Relaxed structures: R3m NiS(11-20) on P-421m BaTe3(100)

6 cells of NiS(11-20) on 3 of BaTe3(100), with [1-10-7] along [01-1]; the film is strained by +4.8% and −1.3% in the plane and −1.0% along its normal. The learned potential PET-MAD placed the film on the substrate, for up to three pairs of terminations. DFT then relaxed up to 6 Å on each side of the interface, with the rest of the substrate held and the rest of the film rigid, and the same atoms of each slab alone.

The interface (18 Ba, 54 Ni, 54 S and 54 Te atoms), relaxed in r2SCAN+rVV10:
180
Lattice="4.4264 7.9709 0 -8.8528 7.9709 0 0 0 51.2" pbc="T T F"
Te -6.674 9.953 6.763
Te -2.248 9.953 6.763
Te 2.178 9.953 6.763
Te -4.922 8.311 8.201
Te -0.496 8.311 8.201
Te 3.931 8.311 8.201
Ba 0.004 3.974 8.763
Ba -4.422 11.945 8.763
Ba 0.004 11.945 8.763
Te -6.599 6.573 9.823
Te -2.173 6.573 9.823
Te 2.253 6.573 9.823
Te -2.204 2.357 10.889
Te -6.63 10.328 10.889
Te -2.204 10.328 10.889
Ba 0 0 12.438
Te -3.889 3.985 12.438
Te 0.537 3.985 12.438
Ba -4.426 7.971 12.438
Ba 0 7.971 12.438
Te -3.889 11.956 12.438
Te -2.229 5.586 14.039
Te 2.197 5.586 14.039
Te -2.229 13.557 14.039
Te -6.624 9.572 14.823
Te -2.197 9.572 14.823
Te 2.229 9.572 14.823
Ba -4.426 3.985 16.424
Ba 0 3.985 16.424
Te -4.964 7.971 16.424
Te -0.537 7.971 16.424
Te 3.889 7.971 16.424
Ba -4.426 11.956 16.424
Te -6.624 6.37 18.025
Te -2.197 6.37 18.025
Te 2.229 6.37 18.025
Te -2.229 2.385 18.809
Te -6.655 10.356 18.809
Te -2.229 10.356 18.809
Ba 0 0 20.409
Te -3.889 3.985 20.409
Te 0.537 3.985 20.409
Ba -4.426 7.971 20.409
Ba 0 7.971 20.409
Te -3.889 11.956 20.409
Te -2.229 5.586 22.01
Te 2.197 5.586 22.01
Te -2.229 13.557 22.01
Te -6.624 9.572 22.794
Te -2.197 9.572 22.794
Te 2.229 9.572 22.794
Ba -4.426 3.985 24.395
Ba 0 3.985 24.395
Te -4.964 7.971 24.395
Te -0.537 7.971 24.395
Te 3.889 7.971 24.395
Ba -4.426 11.956 24.395
Te -6.714 6.42 25.986
Te -2.265 6.41 25.951
Te 2.194 6.388 25.977
Te -2.247 2.3 26.687
Te -2.368 10.286 26.841
Te -6.356 10.234 27.008
Te -4.186 12.072 28.048
Te -4.006 3.891 28.172
Te 0.497 4.08 28.176
Ba -0.008 8.097 28.234
Ba -0.112 0.52 28.747
Te -6.527 5.97 29.047
Te -2.013 5.481 29.434
Ba -4.146 8.807 29.699
Te 2.06 5.839 29.757
S 2.058 8.836 31.288
S 0.594 2.114 31.355
S -1.024 7.662 31.39
S -5.311 11.39 31.396
S -4.048 6.232 31.521
S -2.394 12.809 31.455
Ni 1.052 6.927 31.948
Ni -1.951 5.668 31.999
Ni 4.016 8.27 32.137
Ni -3.316 10.922 32.129
Ni -0.408 12.271 32.143
Ni -6.291 9.594 32.178
S -2.866 3.913 32.942
S 0.023 5.241 32.908
S 2.969 6.556 32.985
S -7.315 7.877 32.993
S -4.316 9.215 32.999
S -1.355 10.541 32.988
Ni -2.101 1.947 33.28
Ni 0.798 3.27 33.285
Ni -6.477 5.95 33.338
Ni -3.515 7.26 33.349
Ni -0.501 8.612 33.297
Ni -5.113 12.551 33.303
Ni 0.158 6.702 34.549
Ni -2.79 5.377 34.59
Ni 3.082 8.063 34.607
Ni -7.334 9.374 34.627
Ni -4.357 10.721 34.635
Ni -1.428 12.018 34.634
S -0.515 2.194 34.795
S -4.884 6.127 34.838
S -1.906 7.48 34.819
S 1.029 8.821 34.81
S -6.431 11.458 34.795
S -3.477 12.816 34.779
S -2.74 4.129 36.371
S 0.223 5.457 36.353
S 3.161 6.791 36.376
S -7.18 8.112 36.378
S -4.23 9.441 36.38
S -1.284 10.768 36.382
Ni -0.636 3.327 36.712
Ni 2.315 4.655 36.712
Ni -5.062 7.312 36.712
Ni -2.111 8.64 36.712
Ni 0.84 9.969 36.712
Ni -3.587 13.954 36.712
S -1.536 1.697 37.951
S 1.415 3.026 37.951
Ni -1.583 5.255 37.951
S -5.962 5.683 37.951
Ni 1.368 6.584 37.951
S -3.011 7.011 37.951
Ni 4.319 7.912 37.951
S -0.06 8.339 37.951
Ni -6.009 9.241 37.951
Ni -3.058 10.569 37.951
Ni -0.107 11.898 37.951
S -4.486 12.325 37.951
Ni -0.636 3.327 39.191
Ni 2.314 4.655 39.191
Ni -5.063 7.312 39.191
Ni -2.112 8.641 39.191
Ni 0.839 9.969 39.191
Ni -3.587 13.955 39.191
S -2.75 4.143 39.52
S 0.201 5.472 39.52
S 3.152 6.8 39.52
S -7.176 8.129 39.52
S -4.225 9.457 39.52
S -1.275 10.786 39.52
S -0.477 2.214 41.096
S -4.903 6.2 41.096
S -1.952 7.528 41.096
S 0.999 8.857 41.096
S -6.378 11.514 41.096
S -3.427 12.842 41.096
Ni -2.885 5.377 41.282
Ni 0.066 6.705 41.282
Ni 3.017 8.034 41.282
Ni -7.312 9.362 41.282
Ni -4.361 10.691 41.282
Ni -1.41 12.019 41.282
Ni -2.075 1.958 42.599
Ni 0.876 3.286 42.599
Ni -6.501 5.943 42.599
Ni -3.55 7.272 42.599
Ni -0.6 8.6 42.599
Ni -5.026 12.586 42.599
S -2.879 3.916 42.938
S 0.072 5.245 42.938
S 3.023 6.573 42.938
S -7.306 7.902 42.938
S -4.355 9.23 42.938
S -1.404 10.559 42.938
Ni -1.89 5.666 43.731
Ni 1.061 6.994 43.731
Ni 4.012 8.322 43.731
Ni -6.316 9.651 43.731
Ni -3.365 10.979 43.731
Ni -0.414 12.308 43.731
S 0.531 2.184 44.477
S -3.895 6.17 44.477
S -0.944 7.498 44.477
S 2.007 8.826 44.477
S -5.371 11.483 44.477
S -2.42 12.812 44.477

The strained slab of R3m NiS(11-20) alone (54 Ni and 54 S atoms), relaxed in r2SCAN+rVV10:
108
Lattice="4.4264 7.9709 0 -8.8528 7.9709 0 0 0 26.88" pbc="T T F"
S 0.505 2.223 6.882
S -3.921 6.209 6.882
S -0.971 7.538 6.882
S 1.98 8.866 6.883
S -5.397 11.523 6.882
S -2.446 12.851 6.882
Ni -1.906 5.696 7.616
Ni 1.045 7.025 7.616
Ni 3.996 8.353 7.616
Ni -6.332 9.682 7.616
Ni -3.381 11.01 7.616
Ni -0.43 12.339 7.616
S -2.889 3.929 8.417
S 0.062 5.258 8.417
S 3.013 6.586 8.417
S -7.315 7.915 8.417
S -4.364 9.243 8.417
S -1.413 10.572 8.417
Ni -2.095 1.965 8.778
Ni 0.855 3.293 8.778
Ni -6.522 5.95 8.779
Ni -3.571 7.279 8.778
Ni -0.62 8.607 8.778
Ni -5.046 12.593 8.778
Ni -2.862 5.388 10.08
Ni 0.088 6.717 10.08
Ni 3.04 8.046 10.08
Ni -7.289 9.374 10.08
Ni -4.338 10.702 10.08
Ni -1.387 12.031 10.08
S -0.491 2.196 10.284
S -4.917 6.182 10.284
S -1.967 7.51 10.284
S 0.985 8.839 10.284
S -6.393 11.496 10.284
S -3.442 12.824 10.284
S -2.74 4.136 11.851
S 0.211 5.464 11.851
S 3.162 6.793 11.851
S -7.166 8.121 11.851
S -4.215 9.45 11.851
S -1.264 10.778 11.851
Ni -0.635 3.332 12.199
Ni 2.316 4.66 12.199
Ni -5.061 7.317 12.199
Ni -2.11 8.646 12.199
Ni 0.841 9.974 12.199
Ni -3.586 13.96 12.199
S -1.534 1.702 13.438
S 1.417 3.031 13.438
Ni -1.582 5.261 13.438
S -5.961 5.688 13.438
Ni 1.369 6.589 13.438
S -3.01 7.016 13.438
Ni 4.32 7.918 13.438
S -0.059 8.345 13.438
Ni -6.008 9.246 13.438
Ni -3.057 10.574 13.438
Ni -0.106 11.903 13.438
S -4.485 12.33 13.438
Ni -0.635 3.332 14.677
Ni 2.316 4.661 14.677
Ni -5.062 7.318 14.677
Ni -2.111 8.646 14.677
Ni 0.84 9.975 14.677
Ni -3.586 13.96 14.677
S -2.749 4.149 15.007
S 0.202 5.477 15.007
S 3.153 6.805 15.007
S -7.175 8.134 15.007
S -4.224 9.462 15.007
S -1.273 10.791 15.007
S -0.475 2.22 16.583
S -4.902 6.205 16.583
S -1.951 7.534 16.583
S 1 8.862 16.583
S -6.377 11.519 16.583
S -3.426 12.848 16.583
Ni -2.884 5.382 16.769
Ni 0.067 6.711 16.769
Ni 3.018 8.039 16.769
Ni -7.31 9.368 16.769
Ni -4.36 10.696 16.769
Ni -1.409 12.025 16.769
Ni -2.074 1.963 18.086
Ni 0.877 3.292 18.086
Ni -6.5 5.949 18.086
Ni -3.549 7.277 18.086
Ni -0.598 8.605 18.086
Ni -5.025 12.591 18.086
S -2.878 3.922 18.424
S 0.073 5.25 18.424
S 3.024 6.579 18.424
S -7.305 7.907 18.424
S -4.354 9.236 18.424
S -1.403 10.564 18.424
Ni -1.889 5.671 19.218
Ni 1.062 6.999 19.218
Ni 4.013 8.328 19.218
Ni -6.315 9.656 19.218
Ni -3.364 10.985 19.218
Ni -0.413 12.313 19.218
S 0.532 2.189 19.963
S -3.894 6.175 19.963
S -0.943 7.503 19.963
S 2.008 8.832 19.963
S -5.37 11.489 19.963
S -2.419 12.817 19.963

The interface (18 Ba, 54 Ni, 54 S and 54 Te atoms), relaxed in r2SCAN+rVV10:
180
Lattice="4.4264 7.9709 0 -8.8528 7.9709 0 0 0 51.2" pbc="T T F"
Te -6.674 9.953 6.756
Te -2.248 9.953 6.756
Te 2.178 9.953 6.756
Te -4.922 8.311 8.194
Te -0.496 8.311 8.194
Te 3.931 8.311 8.194
Ba 0.004 3.974 8.756
Ba -4.422 11.945 8.756
Ba 0.004 11.945 8.756
Te -6.599 6.573 9.817
Te -2.173 6.573 9.817
Te 2.253 6.573 9.817
Te -2.204 2.357 10.882
Te -6.63 10.328 10.882
Te -2.204 10.328 10.882
Ba 0 0 12.432
Te -3.889 3.985 12.432
Te 0.537 3.985 12.432
Ba -4.426 7.971 12.432
Ba 0 7.971 12.432
Te -3.889 11.956 12.432
Te -2.229 5.586 14.033
Te 2.197 5.586 14.033
Te -2.229 13.557 14.033
Te -6.624 9.572 14.816
Te -2.197 9.572 14.816
Te 2.229 9.572 14.816
Ba -4.426 3.985 16.417
Ba 0 3.985 16.417
Te -4.964 7.971 16.417
Te -0.537 7.971 16.417
Te 3.889 7.971 16.417
Ba -4.426 11.956 16.417
Te -6.624 6.37 18.018
Te -2.197 6.37 18.018
Te 2.229 6.37 18.018
Te -2.229 2.385 18.802
Te -6.655 10.356 18.802
Te -2.229 10.356 18.802
Ba 0 0 20.403
Te -3.889 3.985 20.403
Te 0.537 3.985 20.403
Ba -4.426 7.971 20.403
Ba 0 7.971 20.403
Te -3.889 11.956 20.403
Te -2.229 5.586 22.003
Te 2.197 5.586 22.003
Te -2.229 13.557 22.003
Te -6.624 9.572 22.787
Te -2.197 9.572 22.787
Te 2.229 9.572 22.787
Ba -4.426 3.985 24.388
Ba 0 3.985 24.388
Te -4.964 7.971 24.388
Te -0.537 7.971 24.388
Te 3.889 7.971 24.388
Ba -4.426 11.956 24.388
Te 2.137 6.414 25.917
Te -6.622 6.397 26.031
Te -2.281 6.455 25.982
Te -6.674 10.352 26.728
Te 1.853 10.278 26.922
Te -2.122 10.438 27.016
Ba -0.117 0.138 28.06
Te 0.336 3.988 28.149
Te -4.07 12.09 28.23
Te -4.029 4.225 28.313
Ba -4.429 8.291 28.413
Te 2.201 5.641 29.461
Te -1.984 5.775 29.56
Ba 0.03 8.898 29.889
Te -6.798 6.311 30.082
S 0.678 1.272 31.044
S -2.341 11.352 30.988
S -5.066 9.837 31.48
Ni -4.31 15.15 31.451
S 2.517 7.901 31.642
S -4.045 4.67 31.804
Ni -6.461 8.229 31.78
Ni -1.931 4.861 31.889
S -0.257 6.323 31.881
Ni 1.845 5.794 31.962
Ni -3.043 9.698 32.109
Ni -0.825 10.944 32.379
S -4.594 13.453 32.873
Ni 0.315 2.175 33.023
S 1.537 3.95 33.005
Ni -2.934 12.036 32.981
S -2.766 7.873 33.102
Ni -5.268 11.239 33.218
S -1.497 3.314 33.338
S 0.274 9.469 33.33
S -5.84 7.069 33.437
Ni -3.897 6.014 33.466
Ni 2.498 8.969 33.563
Ni -0.479 7.458 33.728
Ni -3.327 14.523 34.384
Ni 2.707 5.264 34.452
Ni -1.878 9.363 34.485
S 0.202 0.577 34.678
Ni 0.157 3.995 34.753
S 1.755 7.217 34.824
Ni -4.291 8.026 34.801
Ni -2.88 2.727 34.935
S -5.513 9.855 34.945
S -2.657 11.307 34.959
S -4.063 4.533 35.063
S -1.012 5.848 35.086
Ni -7.536 10.09 35.974
Ni -4.613 11.545 36.003
Ni -3.018 6.177 36.064
Ni -0.108 7.533 36.122
Ni 2.83 8.799 36.06
Ni -1.594 12.884 36.071
S 2.176 4.271 36.365
S -2.18 8.325 36.39
S -3.62 13.603 36.408
S -0.7 2.897 36.472
S -5.017 6.912 36.545
S 0.844 9.52 36.587
S -2.947 4.966 37.968
S 0.004 6.294 37.968
S 2.955 7.623 37.968
S -7.373 8.951 37.968
S -4.422 10.28 37.968
S -1.471 11.608 37.968
Ni -0.833 4.15 38.301
Ni 2.118 5.479 38.301
Ni -5.26 8.136 38.301
Ni -2.309 9.464 38.301
Ni 0.642 10.793 38.301
Ni -3.784 14.778 38.301
Ni -0.305 0.765 39.54
S -1.733 2.521 39.539
S 1.218 3.849 39.539
Ni -4.731 4.75 39.54
Ni -1.78 6.079 39.54
S -6.159 6.506 39.539
Ni 1.171 7.407 39.54
S -3.208 7.835 39.539
S -0.257 9.163 39.539
Ni -6.206 10.064 39.54
Ni -3.256 11.393 39.54
S -4.684 13.149 39.539
Ni -0.79 4.156 40.754
Ni 2.16 5.485 40.754
Ni -5.217 8.142 40.754
Ni -2.266 9.47 40.754
Ni 0.685 10.799 40.754
Ni -3.741 14.784 40.754
S -3.054 4.969 41.072
S -0.103 6.298 41.072
S 2.848 7.626 41.072
S -7.48 8.955 41.072
S -4.529 10.283 41.072
S -1.578 11.612 41.072
S -0.456 3.274 42.757
S 2.494 4.602 42.757
S -4.883 7.259 42.757
S -1.932 8.588 42.757
S 1.019 9.916 42.757
S -3.407 13.902 42.757
Ni 0.883 1.66 43.076
Ni -3.543 5.646 43.076
Ni -0.592 6.974 43.076
Ni 2.359 8.303 43.076
Ni -5.018 10.959 43.076
Ni -2.067 12.288 43.076
Ni -2.413 3.606 43.657
Ni 0.537 4.934 43.657
Ni -6.84 7.591 43.657
Ni -3.889 8.92 43.657
Ni -0.938 10.248 43.657
Ni -5.364 14.234 43.657
S -0.089 0.211 44.401
S -4.516 4.197 44.401
S -1.565 5.525 44.401
S 1.386 6.854 44.401
S -5.991 9.511 44.401
S -3.04 10.839 44.401

The strained slab of R3m NiS(11-20) alone (54 Ni and 54 S atoms), relaxed in r2SCAN+rVV10:
108
Lattice="4.4264 7.9709 0 -8.8528 7.9709 0 0 0 25.92" pbc="T T F"
S -2.831 5.274 6.575
S 0.12 6.603 6.575
S 3.071 7.931 6.575
S -7.257 9.26 6.574
S -4.306 10.588 6.575
S -1.355 11.916 6.575
Ni -3.984 3.875 7.737
Ni -1.033 5.203 7.737
Ni 1.918 6.532 7.737
Ni -8.411 7.861 7.737
Ni -5.46 9.189 7.737
Ni -2.509 10.517 7.737
S -0.965 3.064 8.227
S 1.986 4.392 8.227
S -5.391 7.049 8.227
S -2.44 8.377 8.227
S 0.511 9.706 8.227
S -3.916 13.691 8.227
Ni 1.14 2.287 8.462
Ni -3.286 6.272 8.461
Ni -0.335 7.601 8.462
Ni 2.616 8.929 8.462
Ni -4.762 11.586 8.461
Ni -1.811 12.914 8.461
Ni -2.577 2.822 9.832
Ni 0.374 4.15 9.832
Ni -7.003 6.807 9.832
Ni -4.052 8.136 9.832
Ni -1.101 9.464 9.832
Ni -5.528 13.45 9.832
S -3.969 4.589 9.879
S -1.018 5.917 9.879
S 1.933 7.246 9.879
S -8.395 8.574 9.879
S -5.444 9.903 9.879
S -2.493 11.231 9.879
Ni -3.035 6.218 11.027
Ni -0.084 7.546 11.027
Ni 2.867 8.875 11.027
Ni -7.461 10.203 11.027
Ni -4.51 11.532 11.027
Ni -1.559 12.86 11.027
S -0.719 3.043 11.409
S 2.232 4.371 11.409
S -5.145 7.028 11.409
S -2.194 8.357 11.409
S 0.757 9.685 11.409
S -3.67 13.671 11.409
S -2.934 5.055 12.938
S 0.017 6.384 12.938
S 2.967 7.712 12.938
S -7.361 9.041 12.938
S -4.41 10.369 12.938
S -1.459 11.698 12.938
Ni -0.821 4.24 13.27
Ni 2.13 5.568 13.27
Ni -5.247 8.225 13.27
Ni -2.296 9.554 13.27
Ni 0.655 10.882 13.27
Ni -3.771 14.868 13.27
Ni -0.292 0.854 14.509
S -1.72 2.61 14.509
S 1.231 3.939 14.509
Ni -4.718 4.84 14.509
Ni -1.767 6.168 14.509
S -6.147 6.596 14.509
Ni 1.183 7.497 14.509
S -3.196 7.924 14.509
S -0.245 9.253 14.509
Ni -6.194 10.154 14.509
Ni -3.243 11.482 14.509
S -4.671 13.238 14.509
Ni -0.778 4.246 15.723
Ni 2.173 5.574 15.723
Ni -5.204 8.231 15.723
Ni -2.253 9.56 15.723
Ni 0.698 10.888 15.723
Ni -3.729 14.874 15.723
S -3.041 5.059 16.042
S -0.09 6.387 16.042
S 2.861 7.716 16.042
S -7.467 9.044 16.042
S -4.516 10.373 16.042
S -1.565 11.701 16.042
S -0.444 3.363 17.726
S 2.507 4.692 17.726
S -4.87 7.349 17.726
S -1.919 8.677 17.726
S 1.032 10.006 17.726
S -3.395 13.991 17.726
Ni 0.896 1.75 18.045
Ni -3.53 5.735 18.045
Ni -0.579 7.063 18.045
Ni 2.372 8.392 18.045
Ni -5.006 11.049 18.045
Ni -2.055 12.377 18.045
Ni -2.401 3.695 18.626
Ni 0.55 5.024 18.626
Ni 3.501 6.352 18.626
Ni -6.827 7.681 18.626
Ni -3.876 9.009 18.626
Ni -0.925 10.338 18.626
S -0.077 0.301 19.37
S -4.503 4.286 19.37
S -1.552 5.615 19.37
S 1.399 6.943 19.37
S -5.979 9.6 19.37
S -3.028 10.929 19.37

The interface (18 Ba, 54 Ni, 54 S and 54 Te atoms), relaxed in r2SCAN+rVV10:
180
Lattice="4.4264 7.9709 0 -8.8528 7.9709 0 0 0 50.4" pbc="T T F"
Te -6.674 9.953 6.5
Te -2.248 9.953 6.5
Te 2.178 9.953 6.5
Te -4.922 8.311 7.938
Te -0.496 8.311 7.938
Te 3.931 8.311 7.938
Ba 0.004 3.974 8.5
Ba -4.422 11.945 8.5
Ba 0.004 11.945 8.5
Te -6.599 6.573 9.561
Te -2.173 6.573 9.561
Te 2.253 6.573 9.561
Te -2.204 2.357 10.626
Te -6.63 10.328 10.626
Te -2.204 10.328 10.626
Ba 0 0 12.176
Te -3.889 3.985 12.176
Te 0.537 3.985 12.176
Ba -4.426 7.971 12.176
Ba 0 7.971 12.176
Te -3.889 11.956 12.176
Te -2.229 5.586 13.776
Te 2.197 5.586 13.776
Te -2.229 13.557 13.776
Te -6.624 9.572 14.56
Te -2.197 9.572 14.56
Te 2.229 9.572 14.56
Ba -4.426 3.985 16.161
Ba 0 3.985 16.161
Te -4.964 7.971 16.161
Te -0.537 7.971 16.161
Te 3.889 7.971 16.161
Ba -4.426 11.956 16.161
Te -6.624 6.37 17.762
Te -2.197 6.37 17.762
Te 2.229 6.37 17.762
Te -2.229 2.385 18.546
Te -6.655 10.356 18.546
Te -2.229 10.356 18.546
Ba 0 0 20.147
Te -3.889 3.985 20.147
Te 0.537 3.985 20.147
Ba -4.426 7.971 20.147
Ba 0 7.971 20.147
Te -3.889 11.956 20.147
Te -2.229 5.586 21.747
Te 2.197 5.586 21.747
Te -2.229 13.557 21.747
Te -6.624 9.572 22.531
Te -2.197 9.572 22.531
Te 2.229 9.572 22.531
Ba -4.426 3.985 24.132
Ba 0 3.985 24.132
Te -4.964 7.971 24.132
Te -0.537 7.971 24.132
Te 3.889 7.971 24.132
Ba -4.426 11.956 24.132
Te -6.721 6.373 25.592
Te 2.17 6.387 25.707
Te -2.279 6.464 25.745
Te -2.252 2.277 26.497
Te -2.138 10.418 26.489
Te -6.35 10.363 26.745
Te -4.186 11.994 27.833
Te -4.023 3.931 27.884
Te 0.374 4.377 27.957
Ba 0.164 8.056 28.152
Ba -3.954 8.342 28.448
Te -6.65 6.279 28.515
Ba 0.089 1.131 28.975
Te -1.968 5.407 29.355
Te 2.804 6.154 29.468
S -1.483 8.642 30.911
S 1.404 9.315 31.072
S -2.83 13.837 31.131
S -4.235 7.022 31.259
S -0.214 2.793 31.465
Ni -1.688 4.41 31.597
Ni 1.514 5.688 31.591
S -5.96 11.971 31.552
Ni -4.765 14.778 31.666
Ni -0.372 10.369 31.803
Ni -6.275 7.688 31.924
Ni -3.384 9.05 31.879
Ni 0.314 7.774 32.327
Ni -1.23 1.111 32.446
Ni -5.306 5.456 32.424
Ni -2.231 6.89 32.379
Ni -3.933 12.397 32.384
Ni -7.103 10.423 32.53
S -3.685 4.035 32.647
S -2.395 10.816 32.71
S -0.481 5.682 32.77
S -5.271 9.325 32.869
S 2.288 7.115 32.975
S -8.106 8.317 32.992
S 0.117 9 34.334
S -1.355 2.341 34.395
S 1.642 3.668 34.429
S -5.623 6.242 34.446
S -2.681 7.638 34.392
S -4.221 13.036 34.397
Ni -0.497 4.502 34.719
Ni -2.05 9.788 34.714
Ni 0.926 11.088 34.705
Ni 2.46 5.835 34.779
Ni -7.869 7.125 34.808
Ni -4.987 8.379 34.798
S -2.582 4.757 35.901
S -4.067 10.073 35.908
S -1.115 11.4 35.933
Ni -5.428 11.855 35.947
Ni 0.452 2.558 35.984
S 0.374 6.111 35.97
Ni -3.925 6.522 35.975
S 3.336 7.445 36.036
Ni -1.009 7.884 35.968
S -6.979 8.754 36.018
Ni 1.924 9.203 35.999
Ni -2.484 13.166 35.977
Ni -3.434 3.147 37.223
Ni -0.483 4.476 37.223
Ni 2.467 5.804 37.223
Ni -7.861 7.133 37.223
Ni -4.91 8.461 37.223
Ni -1.959 9.79 37.223
S -1.321 2.331 37.553
S 1.63 3.66 37.553
S -5.747 6.317 37.553
S -2.796 7.645 37.553
S 0.155 8.974 37.553
S -4.272 12.959 37.553
S -3.534 4.325 39.099
S -0.583 5.653 39.099
S 2.368 6.982 39.099
S -7.961 8.31 39.099
S -5.01 9.639 39.099
S -2.059 10.967 39.099
Ni -1.229 1.126 39.479
Ni -5.655 5.112 39.479
Ni -2.704 6.44 39.479
Ni 0.247 7.768 39.479
Ni -7.13 10.425 39.479
Ni -4.179 11.754 39.479
S -0.296 2.757 40.617
S -4.723 6.743 40.617
S -1.772 8.071 40.617
S 1.179 9.4 40.617
S -6.198 12.057 40.617
S -3.247 13.385 40.617
Ni -1.619 4.554 40.703
Ni 1.332 5.883 40.703
Ni -6.045 8.54 40.703
Ni -3.095 9.868 40.703
Ni -0.144 11.197 40.703
Ni -4.57 15.182 40.703
Ni -0.914 1.092 42.073
Ni -5.34 5.077 42.073
Ni -2.389 6.405 42.073
Ni 0.562 7.734 42.073
Ni -6.816 10.391 42.073
Ni -3.865 11.719 42.073
S -3.256 4.31 42.268
S -0.305 5.638 42.268
S 2.646 6.966 42.268
S -7.682 8.295 42.268
S -4.731 9.623 42.268
S -1.78 10.952 42.268
Ni -0.252 3.496 42.774
Ni -4.678 7.481 42.774
Ni -1.727 8.81 42.774
Ni 1.224 10.138 42.774
Ni -6.154 12.795 42.774
Ni -3.203 14.124 42.774
S -1.415 2.092 43.936
S 1.536 3.42 43.936
S -5.841 6.077 43.936
S -2.89 7.406 43.936
S 0.061 8.734 43.936
S -4.366 12.72 43.936

The strained slab of R3m NiS(11-20) alone (54 Ni and 54 S atoms), relaxed in r2SCAN+rVV10:
108
Lattice="4.4264 7.9709 0 -8.8528 7.9709 0 0 0 26.88" pbc="T T F"
S -4.237 7.236 6.952
S 1.665 9.891 6.953
S -5.712 12.549 6.953
S 0.272 3.015 7.218
S -1.203 8.328 7.218
S -2.678 13.642 7.218
Ni -1.816 3.741 7.766
Ni 1.084 5.028 7.83
Ni -6.293 7.685 7.829
Ni -3.291 9.056 7.765
Ni -0.392 10.342 7.829
Ni -4.766 14.37 7.766
Ni -0.948 1.56 8.366
Ni -4.996 5.781 8.405
Ni -2.425 6.874 8.366
Ni 0.904 8.437 8.405
Ni -6.472 11.095 8.405
Ni -3.9 12.188 8.366
S -3.798 4.063 8.704
S -0.887 5.386 8.746
S 2.105 6.721 8.704
S -8.263 8.044 8.747
S -5.273 9.377 8.704
S -2.362 10.701 8.747
S -1.208 2.362 10.397
S 1.804 3.682 10.412
S -5.573 6.339 10.412
S -2.683 7.676 10.396
S 0.328 8.996 10.412
S -4.158 12.99 10.396
Ni -3.495 3.156 10.729
Ni -0.563 4.475 10.739
Ni 2.407 5.813 10.729
Ni -4.97 8.47 10.729
Ni -2.038 9.789 10.739
Ni -3.514 15.102 10.739
Ni 0.499 2.586 11.924
S -2.592 4.787 11.932
S 0.356 6.112 11.906
S 3.31 7.444 11.933
Ni -0.977 7.9 11.925
S -7.021 8.769 11.907
S -4.067 10.101 11.933
S -1.119 11.426 11.907
Ni -2.452 13.214 11.924
Ni -3.927 6.571 11.954
Ni 1.975 9.228 11.954
Ni -5.402 11.885 11.954
Ni -3.43 3.178 13.194
Ni -0.48 4.506 13.194
Ni 2.471 5.835 13.194
Ni -7.857 7.163 13.194
Ni -4.906 8.492 13.194
Ni -1.955 9.82 13.194
S -1.317 2.362 13.524
S 1.634 3.69 13.524
S -5.743 6.347 13.524
S -2.792 7.675 13.524
S 0.159 9.004 13.524
S -4.268 12.989 13.524
S -3.53 4.355 15.069
S -0.58 5.684 15.069
S 2.371 7.012 15.069
S -7.957 8.341 15.069
S -5.006 9.669 15.069
S -2.055 10.998 15.069
Ni -1.225 1.156 15.449
Ni -5.651 5.142 15.449
Ni -2.7 6.47 15.449
Ni 0.251 7.799 15.449
Ni -7.127 10.456 15.449
Ni -4.176 11.784 15.449
S -0.292 2.788 16.587
S -4.719 6.773 16.587
S -1.768 8.101 16.587
S 1.183 9.43 16.587
S -6.194 12.087 16.587
S -3.243 13.415 16.587
Ni -1.615 4.585 16.674
Ni 1.336 5.913 16.674
Ni -6.042 8.57 16.674
Ni -3.091 9.899 16.674
Ni -0.14 11.227 16.674
Ni -4.566 15.213 16.674
Ni -0.91 1.122 18.044
Ni -5.336 5.107 18.044
Ni -2.385 6.436 18.044
Ni 0.566 7.764 18.044
Ni -6.812 10.421 18.044
Ni -3.861 11.75 18.044
S -3.252 4.34 18.239
S -0.301 5.668 18.239
S 2.65 6.997 18.239
S -7.678 8.325 18.239
S -4.727 9.654 18.239
S -1.777 10.982 18.239
Ni -0.248 3.526 18.745
Ni -4.674 7.512 18.745
Ni -1.723 8.84 18.745
Ni 1.228 10.169 18.745
Ni -6.15 12.826 18.745
Ni -3.199 14.154 18.745
S -1.411 2.122 19.907
S 1.54 3.45 19.907
S -5.837 6.107 19.907
S -2.886 7.436 19.907
S 0.065 8.764 19.907
S -4.362 12.75 19.907
